Relaxed point defects in Y7Rh2Te2 (Imm2)

Each is one defect in a periodic cell, named by the atoms that it adds and removes. Nearby atoms may have rearranged, and its site needn't be the most stable one. Unless it was free, the lattice is the bulk crystal's, which may come from another functional.

One Y vacancy (Rh10Te10Y34, net moment 3.4 μB), relaxed in r2SCAN:
54
Lattice="0 0 9.5653 -9.8619 -7.8875 -4.7827 19.7238 0 -19.1307" pbc="T T T"
Y 9.863 -5.853 -19.903
Y 13.793 -2.896 -17.973
Y 7.904 -5.545 -16.605
Y 11.822 -5.545 -16.605
Te 17.756 0 -16.65
Y 15.785 -2.049 -15.164
Y 11.855 -2.055 -15.147
Rh 13.784 -4.117 -14.963
Rh 9.863 -3.996 -15.02
Y 7.932 -5.004 -13.155
Y 11.793 -5.004 -13.155
Te 15.801 0 -12.755
Y 9.863 -2.309 -11.822
Y 13.82 -2.325 -11.809
Y 1.993 -5.833 -10.364
Y 5.923 -5.838 -10.381
Rh 3.922 -3.77 -10.18
Rh 7.894 -3.814 -10.247
Rh 11.831 -3.814 -10.247
Y 11.841 0 -9.549
Y 15.695 0 -9.534
Y 5.932 -2.896 -8.408
Y 9.863 -2.891 -8.405
Y 0.001 -5.578 -7.04
Y 3.958 -5.563 -7.027
Te 9.863 0 -7.044
Te 13.795 0 -7.045
Y 7.87 -2.055 -5.581
Y 3.941 -2.049 -5.599
Rh -1.967 -4.074 -5.465
Rh 1.969 -4.074 -5.465
Rh 5.941 -4.117 -5.398
Y -3.929 -4.992 -3.625
Y 0.001 -4.996 -3.622
Y 3.931 -4.992 -3.625
Te 3.924 0 -3.19
Te 7.877 0 -3.205
Te 11.849 0 -3.205
Y -1.958 -2.342 -2.257
Y 1.96 -2.342 -2.257
Y 5.906 -2.325 -2.244
Y -5.921 -5.838 -0.816
Y -1.992 -5.833 -0.799
Rh 0.001 -3.892 -0.672
Rh -3.92 -3.77 -0.615
Y 4.031 0 0.031
Y 7.885 0 0.016
Y -1.93 -2.884 1.193
Y 1.931 -2.884 1.193
Y -3.956 -5.563 2.539
Te 1.97 0 2.481
Te 5.931 0 2.521
Y 0.001 -2.035 4.01
Te 0.001 0 6.386
